Relaxed structures from a DFT study of SF6 adsorbed on W(110), with half a layer of O in threefold hollows (2×1)

They can include metastable forms and reference structures, such as a clean host or a free molecule. Learned potentials proposed many of the starting structures, and made any amorphous part.

A slab (F6O8SW64), relaxed in r2SCAN+rVV10 with the first 32 atoms held:
79
Lattice="10.9511 0 0 -3.6504 10.3248 0 0 0 29" pbc="T T F"
W 0.913 1.291 5
W 3.65 1.291 5
W 6.388 1.291 5
W 9.126 1.291 5
W 0 3.872 5
W 2.738 3.872 5
W 5.476 3.872 5
W 8.213 3.872 5
W -0.913 6.453 5
W 1.825 6.453 5
W 4.563 6.453 5
W 7.301 6.453 5
W -1.825 9.034 5
W 0.913 9.034 5
W 3.65 9.034 5
W 6.388 9.034 5
W 0 0 7.235
W 2.738 0 7.235
W 5.476 0 7.235
W 8.213 0 7.235
W -0.913 2.581 7.235
W 1.825 2.581 7.235
W 4.563 2.581 7.235
W 7.301 2.581 7.235
W -1.825 5.162 7.235
W 0.913 5.162 7.235
W 3.65 5.162 7.235
W 6.388 5.162 7.235
W -2.738 7.744 7.235
W 0 7.744 7.235
W 2.738 7.744 7.235
W 5.476 7.744 7.235
W 0.903 1.3 9.499
W 3.632 1.302 9.461
W 6.379 1.301 9.499
W 9.108 1.302 9.461
W -0.01 3.882 9.5
W 2.72 3.884 9.461
W 5.466 3.882 9.499
W 8.195 3.883 9.461
W -0.922 6.463 9.5
W 1.807 6.465 9.461
W 4.554 6.463 9.499
W 7.283 6.464 9.46
W -1.834 9.044 9.499
W 0.894 9.045 9.461
W 3.641 9.044 9.5
W 6.37 9.046 9.461
W 5.376 0.083 11.663
W 10.852 0.082 11.661
W 1.842 2.558 11.716
W 7.317 2.557 11.717
W 4.465 2.666 11.662
W 9.94 2.664 11.664
W 0.928 5.139 11.717
W 6.404 5.138 11.717
W 3.552 5.246 11.664
W 9.028 5.246 11.664
W 0.015 7.719 11.718
W 5.492 7.719 11.716
W 2.639 7.827 11.664
W 8.115 7.825 11.662
W -0.897 10.3 11.716
W 4.577 10.301 11.715
O 1.339 0.911 12.852
O 6.806 0.909 12.854
O 0.422 3.491 12.856
O 5.897 3.489 12.856
O -0.491 6.071 12.857
O 4.985 6.071 12.856
O -1.406 8.652 12.857
O 4.075 8.652 12.857
F 6.898 9.773 14.863
F -0.588 1.66 15.102
F 8.55 0.376 15.19
S 9.926 0.41 15.956
F 0.354 0.441 16.708
F 5.838 9.483 16.799
F 9.304 1.363 17.039

A slab (F6O8SW64), relaxed in r2SCAN+rVV10 with the first 32 atoms held:
79
Lattice="10.9511 0 0 -3.6504 10.3248 0 0 0 29" pbc="T T F"
W 0.913 1.291 5
W 3.65 1.291 5
W 6.388 1.291 5
W 9.126 1.291 5
W 0 3.872 5
W 2.738 3.872 5
W 5.476 3.872 5
W 8.213 3.872 5
W -0.913 6.453 5
W 1.825 6.453 5
W 4.563 6.453 5
W 7.301 6.453 5
W -1.825 9.034 5
W 0.913 9.034 5
W 3.65 9.034 5
W 6.388 9.034 5
W 0 0 7.235
W 2.738 0 7.235
W 5.476 0 7.235
W 8.213 0 7.235
W -0.913 2.581 7.235
W 1.825 2.581 7.235
W 4.563 2.581 7.235
W 7.301 2.581 7.235
W -1.825 5.162 7.235
W 0.913 5.162 7.235
W 3.65 5.162 7.235
W 6.388 5.162 7.235
W -2.738 7.744 7.235
W 0 7.744 7.235
W 2.738 7.744 7.235
W 5.476 7.744 7.235
W 0.903 1.3 9.499
W 3.632 1.302 9.461
W 6.379 1.3 9.5
W 9.108 1.302 9.461
W -0.01 3.882 9.499
W 2.72 3.883 9.461
W 5.466 3.881 9.499
W 8.195 3.883 9.46
W -0.922 6.463 9.499
W 1.807 6.464 9.461
W 4.554 6.463 9.499
W 7.282 6.465 9.46
W -1.835 9.044 9.499
W 0.895 9.046 9.461
W 3.641 9.044 9.5
W 6.37 9.046 9.461
W 5.377 0.083 11.664
W 10.853 0.084 11.664
W 1.841 2.556 11.717
W 7.316 2.557 11.716
W 4.464 2.663 11.663
W 9.941 2.665 11.661
W 0.928 5.138 11.717
W 6.403 5.138 11.714
W 3.551 5.246 11.664
W 9.028 5.247 11.66
W 0.016 7.719 11.717
W 5.492 7.719 11.717
W 2.64 7.827 11.664
W 8.115 7.828 11.662
W -0.897 10.3 11.717
W 4.579 10.3 11.717
O 1.334 0.908 12.857
O 6.809 0.908 12.856
O 0.423 3.488 12.855
O 5.895 3.49 12.854
O -0.492 6.07 12.856
O 4.986 6.07 12.857
O -1.404 8.651 12.857
O 4.072 8.652 12.857
F 7.704 5.005 14.922
F 7.875 2.782 15.049
F -1.262 4.053 15.249
S 8.296 3.986 15.978
F 6.898 3.921 16.692
F 8.716 5.189 16.898
F 8.886 2.973 17.024

A slab (F6O8SW64), relaxed in r2SCAN+rVV10 with the first 32 atoms held:
79
Lattice="10.9511 0 0 -3.6504 10.3248 0 0 0 29" pbc="T T F"
W 0.913 1.291 5
W 3.65 1.291 5
W 6.388 1.291 5
W 9.126 1.291 5
W 0 3.872 5
W 2.738 3.872 5
W 5.476 3.872 5
W 8.213 3.872 5
W -0.913 6.453 5
W 1.825 6.453 5
W 4.563 6.453 5
W 7.301 6.453 5
W -1.825 9.034 5
W 0.913 9.034 5
W 3.65 9.034 5
W 6.388 9.034 5
W 0 0 7.235
W 2.738 0 7.235
W 5.476 0 7.235
W 8.213 0 7.235
W -0.913 2.581 7.235
W 1.825 2.581 7.235
W 4.563 2.581 7.235
W 7.301 2.581 7.235
W -1.825 5.162 7.235
W 0.913 5.162 7.235
W 3.65 5.162 7.235
W 6.388 5.162 7.235
W -2.738 7.744 7.235
W 0 7.744 7.235
W 2.738 7.744 7.235
W 5.476 7.744 7.235
W 0.903 1.3 9.499
W 3.632 1.302 9.46
W 6.379 1.301 9.5
W 9.108 1.302 9.462
W -0.009 3.881 9.499
W 2.72 3.883 9.46
W 5.466 3.882 9.499
W 8.195 3.883 9.462
W -0.922 6.463 9.499
W 1.807 6.465 9.459
W 4.553 6.462 9.499
W 7.283 6.464 9.461
W -1.835 9.044 9.499
W 0.894 9.046 9.46
W 3.641 9.044 9.499
W 6.37 9.046 9.461
W 5.377 0.084 11.664
W 10.853 0.084 11.663
W 1.841 2.556 11.715
W 7.316 2.558 11.718
W 4.465 2.664 11.663
W 9.939 2.665 11.665
W 0.926 5.138 11.712
W 6.404 5.138 11.718
W 3.551 5.245 11.659
W 9.026 5.246 11.664
W 0.015 7.719 11.716
W 5.491 7.72 11.717
W 2.639 7.827 11.661
W 8.115 7.827 11.664
W -0.897 10.3 11.717
W 4.578 10.302 11.717
O 1.334 0.909 12.856
O 6.809 0.908 12.857
O 0.426 3.491 12.856
O 5.894 3.489 12.858
O -0.488 6.07 12.857
O 4.986 6.072 12.856
O -1.403 8.651 12.857
O 4.072 8.655 12.854
F 2.865 4.737 14.75
F 2.693 6.957 14.945
F 1.098 5.639 15.761
S 2.654 5.745 15.957
F 4.211 5.847 16.134
F 2.615 4.532 16.956
F 2.444 6.746 17.15

A slab (F6O8SW64), relaxed in r2SCAN+rVV10 with the first 32 atoms held:
79
Lattice="10.9511 0 0 -3.6504 10.3248 0 0 0 29" pbc="T T F"
W 0.913 1.291 5
W 3.65 1.291 5
W 6.388 1.291 5
W 9.126 1.291 5
W 0 3.872 5
W 2.738 3.872 5
W 5.476 3.872 5
W 8.213 3.872 5
W -0.913 6.453 5
W 1.825 6.453 5
W 4.563 6.453 5
W 7.301 6.453 5
W -1.825 9.034 5
W 0.913 9.034 5
W 3.65 9.034 5
W 6.388 9.034 5
W 0 0 7.235
W 2.738 0 7.235
W 5.476 0 7.235
W 8.213 0 7.235
W -0.913 2.581 7.235
W 1.825 2.581 7.235
W 4.563 2.581 7.235
W 7.301 2.581 7.235
W -1.825 5.162 7.235
W 0.913 5.162 7.235
W 3.65 5.162 7.235
W 6.388 5.162 7.235
W -2.738 7.744 7.235
W 0 7.744 7.235
W 2.738 7.744 7.235
W 5.476 7.744 7.235
W 0.903 1.3 9.5
W 3.632 1.302 9.461
W 6.379 1.3 9.499
W 9.108 1.301 9.461
W -0.01 3.882 9.499
W 2.72 3.883 9.461
W 5.466 3.881 9.499
W 8.195 3.883 9.461
W -0.922 6.463 9.499
W 1.807 6.464 9.461
W 4.553 6.463 9.5
W 7.283 6.465 9.461
W -1.835 9.044 9.5
W 0.895 9.045 9.46
W 3.641 9.044 9.5
W 6.37 9.046 9.462
W 5.378 0.082 11.662
W 10.852 0.084 11.664
W 1.839 2.557 11.715
W 7.317 2.556 11.716
W 4.463 2.663 11.661
W 9.939 2.664 11.663
W 0.928 5.138 11.717
W 6.404 5.139 11.716
W 3.552 5.246 11.664
W 9.027 5.247 11.662
W 0.016 7.719 11.717
W 5.491 7.72 11.717
W 2.639 7.827 11.664
W 8.115 7.827 11.663
W -0.897 10.3 11.716
W 4.578 10.3 11.718
O 1.338 0.909 12.857
O 6.807 0.908 12.857
O 0.418 3.49 12.854
O 5.901 3.492 12.853
O -0.491 6.07 12.856
O 4.985 6.072 12.856
O -1.403 8.652 12.856
O 4.071 8.652 12.858
F 4.105 2.035 14.865
F 3.953 4.249 15.101
F 2.118 2.993 15.181
S 3.491 3.007 15.954
F 4.866 3.018 16.713
F 3.03 1.763 16.796
F 2.878 3.972 17.032

A slab (F6O8SW64), relaxed in r2SCAN+rVV10 with the first 32 atoms held:
79
Lattice="10.9511 0 0 -3.6504 10.3248 0 0 0 29" pbc="T T F"
W 0.913 1.291 5
W 3.65 1.291 5
W 6.388 1.291 5
W 9.126 1.291 5
W 0 3.872 5
W 2.738 3.872 5
W 5.476 3.872 5
W 8.213 3.872 5
W -0.913 6.453 5
W 1.825 6.453 5
W 4.563 6.453 5
W 7.301 6.453 5
W -1.825 9.034 5
W 0.913 9.034 5
W 3.65 9.034 5
W 6.388 9.034 5
W 0 0 7.235
W 2.738 0 7.235
W 5.476 0 7.235
W 8.213 0 7.235
W -0.913 2.581 7.235
W 1.825 2.581 7.235
W 4.563 2.581 7.235
W 7.301 2.581 7.235
W -1.825 5.162 7.235
W 0.913 5.162 7.235
W 3.65 5.162 7.235
W 6.388 5.162 7.235
W -2.738 7.744 7.235
W 0 7.744 7.235
W 2.738 7.744 7.235
W 5.476 7.744 7.235
W 2.718 3.876 9.448
W 0.902 9.047 9.445
W 0.91 1.299 9.501
W 3.642 1.299 9.48
W 6.381 1.307 9.502
W 9.113 1.31 9.46
W -0.002 3.875 9.498
W 5.46 3.887 9.502
W 8.199 3.891 9.462
W -0.919 6.449 9.473
W 1.821 6.455 9.451
W 4.548 6.471 9.496
W 7.261 6.461 9.46
W -1.838 9.041 9.498
W 3.643 9.048 9.511
W 6.369 9.049 9.498
W 4.469 2.719 11.647
W 2.575 7.792 11.642
W 8.158 7.769 11.645
W 8.153 0.044 11.69
W 10.831 0.118 11.703
W 1.845 2.539 11.716
W 7.316 2.588 11.711
W 9.958 2.631 11.67
W 0.939 5.09 11.697
W 3.568 5.23 11.656
W 6.388 5.19 11.713
W 9.023 5.262 11.66
W -0.009 7.669 11.653
W -0.893 10.297 11.717
W 1.767 10.311 11.709
W 5.494 7.813 11.826
O 5.902 3.529 12.841
O -0.456 6.024 12.84
O -1.329 8.578 12.831
O 1.395 0.921 12.881
O 6.816 0.99 12.882
O 0.401 3.47 12.854
O 4.982 6.095 12.884
O 6.978 8.747 12.895
F 4.193 0.239 13.401
F 4.637 9.081 13.359
F 2.677 7.474 13.742
S 2.378 9.106 14.847
F 1.06 8.408 15.244
F 2.128 10.319 15.833
F 3.314 8.399 15.863

A slab (F6O8SW64), relaxed in r2SCAN+rVV10 with the first 32 atoms held:
79
Lattice="10.9511 0 0 -3.6504 10.3248 0 0 0 29" pbc="T T F"
W 0.913 1.291 5
W 3.65 1.291 5
W 6.388 1.291 5
W 9.126 1.291 5
W 0 3.872 5
W 2.738 3.872 5
W 5.476 3.872 5
W 8.213 3.872 5
W -0.913 6.453 5
W 1.825 6.453 5
W 4.563 6.453 5
W 7.301 6.453 5
W -1.825 9.034 5
W 0.913 9.034 5
W 3.65 9.034 5
W 6.388 9.034 5
W 0 0 7.235
W 2.738 0 7.235
W 5.476 0 7.235
W 8.213 0 7.235
W -0.913 2.581 7.235
W 1.825 2.581 7.235
W 4.563 2.581 7.235
W 7.301 2.581 7.235
W -1.825 5.162 7.235
W 0.913 5.162 7.235
W 3.65 5.162 7.235
W 6.388 5.162 7.235
W -2.738 7.744 7.235
W 0 7.744 7.235
W 2.738 7.744 7.235
W 5.476 7.744 7.235
W 6.37 9.05 9.444
W 0.898 1.292 9.488
W 3.631 1.302 9.466
W 6.368 1.318 9.508
W 9.107 1.307 9.46
W -0.001 3.872 9.501
W 2.734 3.882 9.492
W 5.457 3.891 9.523
W 8.196 3.884 9.451
W -0.914 6.453 9.488
W 1.814 6.455 9.455
W 4.558 6.474 9.492
W 7.29 6.468 9.454
W -1.833 9.039 9.484
W 0.904 9.047 9.472
W 3.635 9.047 9.509
W 10.843 0.085 11.645
W 8.117 7.843 11.645
W 5.335 0.137 11.693
W 1.821 2.557 11.735
W 4.471 2.558 11.742
W 7.301 2.568 11.711
W 9.936 2.678 11.665
W 0.89 5.135 11.702
W 6.405 5.13 11.703
W 9.018 5.24 11.65
W 3.526 5.319 11.704
W -0.023 7.701 11.688
W 5.504 7.733 11.688
W 2.677 7.779 11.668
W -0.953 10.293 11.68
W 4.57 10.308 11.707
O -1.387 8.646 12.845
O 4.122 8.647 12.845
O 1.318 0.865 12.86
O 6.843 0.924 12.873
O 0.409 3.495 12.867
O 5.904 3.498 12.891
O -0.492 6.055 12.861
O 5.089 6.095 12.896
F 1.578 8.754 13.18
F 3.251 2.819 13.414
F 2.742 5.378 13.779
S 4.178 4.927 15.061
F 4.056 6.406 15.487
F 3.038 4.364 15.943
F 5.284 4.647 16.177

A slab (F6O8SW64), relaxed in r2SCAN+rVV10 with the first 32 atoms held:
79
Lattice="10.9511 0 0 -3.6504 10.3248 0 0 0 29" pbc="T T F"
W 0.913 1.291 5
W 3.65 1.291 5
W 6.388 1.291 5
W 9.126 1.291 5
W 0 3.872 5
W 2.738 3.872 5
W 5.476 3.872 5
W 8.213 3.872 5
W -0.913 6.453 5
W 1.825 6.453 5
W 4.563 6.453 5
W 7.301 6.453 5
W -1.825 9.034 5
W 0.913 9.034 5
W 3.65 9.034 5
W 6.388 9.034 5
W 0 0 7.235
W 2.738 0 7.235
W 5.476 0 7.235
W 8.213 0 7.235
W -0.913 2.581 7.235
W 1.825 2.581 7.235
W 4.563 2.581 7.235
W 7.301 2.581 7.235
W -1.825 5.162 7.235
W 0.913 5.162 7.235
W 3.65 5.162 7.235
W 6.388 5.162 7.235
W -2.738 7.744 7.235
W 0 7.744 7.235
W 2.738 7.744 7.235
W 5.476 7.744 7.235
W 0.907 1.305 9.501
W 3.636 1.308 9.457
W 6.39 1.289 9.495
W 9.113 1.289 9.464
W -0.022 3.896 9.505
W 2.717 3.885 9.455
W 5.47 3.871 9.492
W 8.202 3.884 9.458
W 4.558 6.447 9.487
W -0.927 6.476 9.511
W 1.805 6.462 9.452
W 7.296 6.457 9.47
W 3.647 9.026 9.492
W 6.373 9.039 9.474
W -1.834 9.061 9.499
W 0.902 9.053 9.45
W 9.947 2.694 11.629
W 3.536 5.251 11.645
W 2.663 7.838 11.647
W 5.394 0.08 11.651
W 10.873 0.069 11.699
W 7.314 2.536 11.7
W 1.835 2.559 11.714
W 4.454 2.644 11.655
W 6.376 5.096 11.682
W 0.924 5.155 11.712
W 0.014 7.735 11.698
W 5.49 7.696 11.732
W 8.122 7.801 11.67
W -0.906 10.309 11.708
W 4.588 10.294 11.743
W 9.011 5.191 11.771
O 5.897 3.46 12.835
O 4.99 6.002 12.845
O 1.369 0.93 12.88
O 6.814 0.91 12.859
O 0.418 3.496 12.856
O -0.419 6.127 12.9
O 4.074 8.609 12.875
O -1.356 8.666 12.88
F 9.643 0.266 13.379
F 6.946 7.873 13.438
F 8.329 5.082 13.812
S -2.198 6.689 14.966
F -1.22 5.736 15.689
F 7.469 6.276 15.714
F -1.899 7.879 15.965

A slab (F6O8SW64), relaxed in rev-vdW-DF2 with the first 32 atoms held:
79
Lattice="10.9873 0 0 -3.6624 10.3589 0 0 0 29.0957" pbc="T T F"
W 0.916 1.295 5.017
W 3.662 1.295 5.017
W 6.409 1.295 5.017
W 9.156 1.295 5.017
W 0 3.885 5.017
W 2.747 3.885 5.017
W 5.494 3.885 5.017
W 8.24 3.885 5.017
W -0.916 6.474 5.017
W 1.831 6.474 5.017
W 4.578 6.474 5.017
W 7.325 6.474 5.017
W -1.831 9.064 5.017
W 0.916 9.064 5.017
W 3.662 9.064 5.017
W 6.409 9.064 5.017
W 0 0 7.259
W 2.747 0 7.259
W 5.494 0 7.259
W 8.24 0 7.259
W -0.916 2.59 7.259
W 1.831 2.59 7.259
W 4.578 2.59 7.259
W 7.325 2.59 7.259
W -1.831 5.179 7.259
W 0.916 5.179 7.259
W 3.662 5.179 7.259
W 6.409 5.179 7.259
W -2.747 7.77 7.259
W 0 7.77 7.259
W 2.747 7.77 7.259
W 5.494 7.77 7.259
W 0.905 1.305 9.528
W 3.644 1.308 9.489
W 6.399 1.305 9.528
W 9.137 1.307 9.49
W -0.011 3.895 9.528
W 2.728 3.898 9.489
W 5.483 3.894 9.528
W 8.221 3.897 9.49
W -0.926 6.484 9.528
W 1.812 6.487 9.489
W 4.567 6.484 9.529
W 7.306 6.487 9.489
W -1.842 9.074 9.529
W 0.897 9.077 9.489
W 3.652 9.074 9.529
W 6.39 9.077 9.49
W 5.39 0.089 11.7
W 10.883 0.091 11.701
W 1.839 2.57 11.745
W 7.334 2.57 11.748
W 4.473 2.679 11.697
W 9.967 2.68 11.701
W 0.925 5.16 11.748
W 6.419 5.16 11.748
W 3.558 5.27 11.7
W 9.052 5.27 11.7
W 0.01 7.75 11.748
W 5.503 7.75 11.748
W 2.643 7.86 11.701
W 8.137 7.86 11.701
W -0.906 10.339 11.747
W 4.587 10.34 11.749
O 1.343 0.917 12.9
O 6.832 0.916 12.901
O 0.424 3.506 12.899
O 5.92 3.507 12.898
O -0.491 6.095 12.9
O 5.003 6.096 12.9
O -1.406 8.685 12.9
O 4.087 8.685 12.901
F 4 2.005 15.003
F 3.831 4.243 15.249
F 2.01 2.943 15.491
S 3.458 2.981 16.152
F 4.911 3.018 16.799
F 3.088 1.717 17.044
F 2.919 3.951 17.29

A slab (F6O8SW64), relaxed in vdW-DF2 with the first 32 atoms held:
79
Lattice="11.2424 0 0 -3.7475 10.5994 0 0 0 29.7714" pbc="T T F"
W 0.937 1.325 5.133
W 3.747 1.325 5.133
W 6.558 1.325 5.133
W 9.369 1.325 5.133
W 0 3.975 5.133
W 2.811 3.975 5.133
W 5.622 3.975 5.133
W 8.431 3.975 5.133
W -0.937 6.625 5.133
W 1.873 6.625 5.133
W 4.684 6.625 5.133
W 7.495 6.625 5.133
W -1.874 9.274 5.133
W 0.937 9.274 5.133
W 3.747 9.274 5.133
W 6.558 9.274 5.133
W 0 0 7.428
W 2.811 0 7.428
W 5.622 0 7.428
W 8.431 0 7.428
W -0.937 2.65 7.428
W 1.873 2.65 7.428
W 4.684 2.65 7.428
W 7.495 2.65 7.428
W -1.874 5.299 7.428
W 0.937 5.299 7.428
W 3.747 5.299 7.428
W 6.558 5.299 7.428
W -2.811 7.95 7.428
W 0 7.95 7.428
W 2.811 7.95 7.428
W 5.622 7.95 7.428
W 0.929 1.337 9.743
W 3.739 1.343 9.739
W 9.348 1.341 9.695
W -0.004 3.984 9.747
W 2.796 3.985 9.709
W 8.417 3.992 9.708
W -0.946 6.637 9.742
W 1.867 6.643 9.739
W 7.475 6.641 9.693
W -1.878 9.284 9.746
W 0.923 9.284 9.71
W 6.542 9.292 9.707
W 6.54 1.339 9.774
W 5.602 3.996 9.761
W 4.666 6.637 9.774
W 3.729 9.297 9.761
W 5.539 0.004 12.015
W 11.116 0.115 11.964
W 1.847 2.638 12.005
W 7.521 2.619 12.017
W 10.173 2.728 11.963
W 4.517 2.809 12.017
W 0.902 5.258 11.994
W 3.661 5.308 12.014
W 6.599 5.279 11.999
W 9.242 5.417 11.965
W -0.026 7.938 12.003
W 5.647 7.92 12.014
W 8.304 8.03 11.96
W 2.649 8.115 12.027
W -0.972 10.56 11.995
W 4.722 10.577 12.007
O 1.371 0.937 13.167
O 7.045 0.922 13.166
O 0.406 3.566 13.178
O 6.12 3.599 13.203
O -0.498 6.234 13.168
O 5.181 6.221 13.169
O -1.463 8.866 13.183
O 4.247 8.901 13.19
F 4.458 1.093 13.553
F 2.61 6.434 13.558
F 3.666 3.837 15.101
S 5.255 4.25 15.801
F 5.499 2.681 16.016
F 6.77 4.557 16.549
F 4.508 4.577 17.188

A slab (F6O8SW64), relaxed in rev-vdW-DF2 with the first 32 atoms held:
79
Lattice="10.9873 0 0 -3.6624 10.3589 0 0 0 29.0957" pbc="T T F"
W 0.916 1.295 5.017
W 3.662 1.295 5.017
W 6.409 1.295 5.017
W 9.156 1.295 5.017
W 0 3.885 5.017
W 2.747 3.885 5.017
W 5.494 3.885 5.017
W 8.24 3.885 5.017
W -0.916 6.474 5.017
W 1.831 6.474 5.017
W 4.578 6.474 5.017
W 7.325 6.474 5.017
W -1.831 9.064 5.017
W 0.916 9.064 5.017
W 3.662 9.064 5.017
W 6.409 9.064 5.017
W 0 0 7.259
W 2.747 0 7.259
W 5.494 0 7.259
W 8.24 0 7.259
W -0.916 2.59 7.259
W 1.831 2.59 7.259
W 4.578 2.59 7.259
W 7.325 2.59 7.259
W -1.831 5.179 7.259
W 0.916 5.179 7.259
W 3.662 5.179 7.259
W 6.409 5.179 7.259
W -2.747 7.77 7.259
W 0 7.77 7.259
W 2.747 7.77 7.259
W 5.494 7.77 7.259
W 0.901 1.291 9.514
W 3.644 1.306 9.495
W 6.388 1.325 9.534
W 9.133 1.309 9.482
W -0.006 3.879 9.526
W 2.737 3.893 9.528
W 8.222 3.904 9.479
W -0.912 6.468 9.522
W 1.815 6.474 9.488
W 4.573 6.496 9.518
W 7.312 6.489 9.485
W -1.838 9.065 9.515
W 0.91 9.077 9.503
W 3.645 9.078 9.534
W 6.392 9.079 9.475
W 5.472 3.907 9.553
W 5.348 0.146 11.739
W 10.875 0.095 11.683
W 7.317 2.59 11.74
W 9.967 2.7 11.687
W 6.416 5.157 11.739
W 3.552 5.343 11.709
W 9.057 5.27 11.694
W -0.027 7.728 11.72
W 2.702 7.836 11.701
W 5.514 7.767 11.718
W 8.132 7.866 11.688
W -0.958 10.321 11.714
W 4.583 10.354 11.731
W 1.801 2.541 11.763
W 4.479 2.571 11.781
W 0.925 5.164 11.779
O 1.323 0.857 12.91
O 6.882 0.945 12.909
O 0.395 3.472 12.915
O 5.931 3.513 12.943
O -0.501 6.086 12.913
O -1.392 8.67 12.887
O 4.165 8.698 12.89
O 5.085 6.059 13.062
F 1.627 8.834 13.241
F 3.236 2.876 13.418
F 2.339 5.422 13.47
S 4.908 5.399 14.923
F 6.436 5.76 15.107
F 4.29 6.801 15.261
F 4.813 4.939 16.489

A slab (F6O8SW64), relaxed in vdW-DF2 with the first 32 atoms held:
79
Lattice="11.2424 0 0 -3.7475 10.5994 0 0 0 29.7714" pbc="T T F"
W 0.937 1.325 5.133
W 3.747 1.325 5.133
W 6.558 1.325 5.133
W 9.369 1.325 5.133
W 0 3.975 5.133
W 2.811 3.975 5.133
W 5.622 3.975 5.133
W 8.431 3.975 5.133
W -0.937 6.625 5.133
W 1.873 6.625 5.133
W 4.684 6.625 5.133
W 7.495 6.625 5.133
W -1.874 9.274 5.133
W 0.937 9.274 5.133
W 3.747 9.274 5.133
W 6.558 9.274 5.133
W 0 0 7.428
W 2.811 0 7.428
W 5.622 0 7.428
W 8.431 0 7.428
W -0.937 2.65 7.428
W 1.873 2.65 7.428
W 4.684 2.65 7.428
W 7.495 2.65 7.428
W -1.874 5.299 7.428
W 0.937 5.299 7.428
W 3.747 5.299 7.428
W 6.558 5.299 7.428
W -2.811 7.95 7.428
W 0 7.95 7.428
W 2.811 7.95 7.428
W 5.622 7.95 7.428
W 0.926 1.322 9.739
W 3.731 1.335 9.717
W 9.345 1.34 9.703
W 8.414 3.996 9.698
W -0.927 6.619 9.748
W 1.859 6.624 9.706
W 7.483 6.641 9.705
W 4.682 6.651 9.744
W -1.88 9.278 9.737
W 0.934 9.29 9.727
W 6.541 9.29 9.694
W 6.537 1.36 9.761
W -0.002 3.97 9.753
W 2.804 3.985 9.754
W 5.6 3.999 9.781
W 3.73 9.289 9.763
W 11.117 0.09 11.953
W 5.454 0.156 12.021
W 1.856 2.584 12.036
W 7.507 2.644 12.015
W 10.19 2.76 11.956
W 6.581 5.267 12.019
W 9.251 5.383 11.966
W 3.615 5.486 11.981
W -0.023 7.883 11.981
W 5.665 7.939 11.995
W 2.754 8.005 11.983
W 8.306 8.044 11.96
W -0.967 10.546 11.988
W 4.709 10.587 12.008
W 4.581 2.611 12.062
W 0.958 5.271 12.055
O 1.35 0.856 13.187
O 7.065 0.968 13.187
O 0.403 3.535 13.19
O 6.069 3.589 13.22
O -0.519 6.209 13.188
O -1.42 8.851 13.159
O 4.278 8.889 13.166
O 5.202 6.186 13.342
F 1.736 9.12 13.558
F 3.343 2.926 13.748
F 2.437 5.53 13.819
S 4.924 5.525 15.297
F 6.489 5.829 15.546
F 4.358 6.982 15.618
F 4.734 5.05 16.881
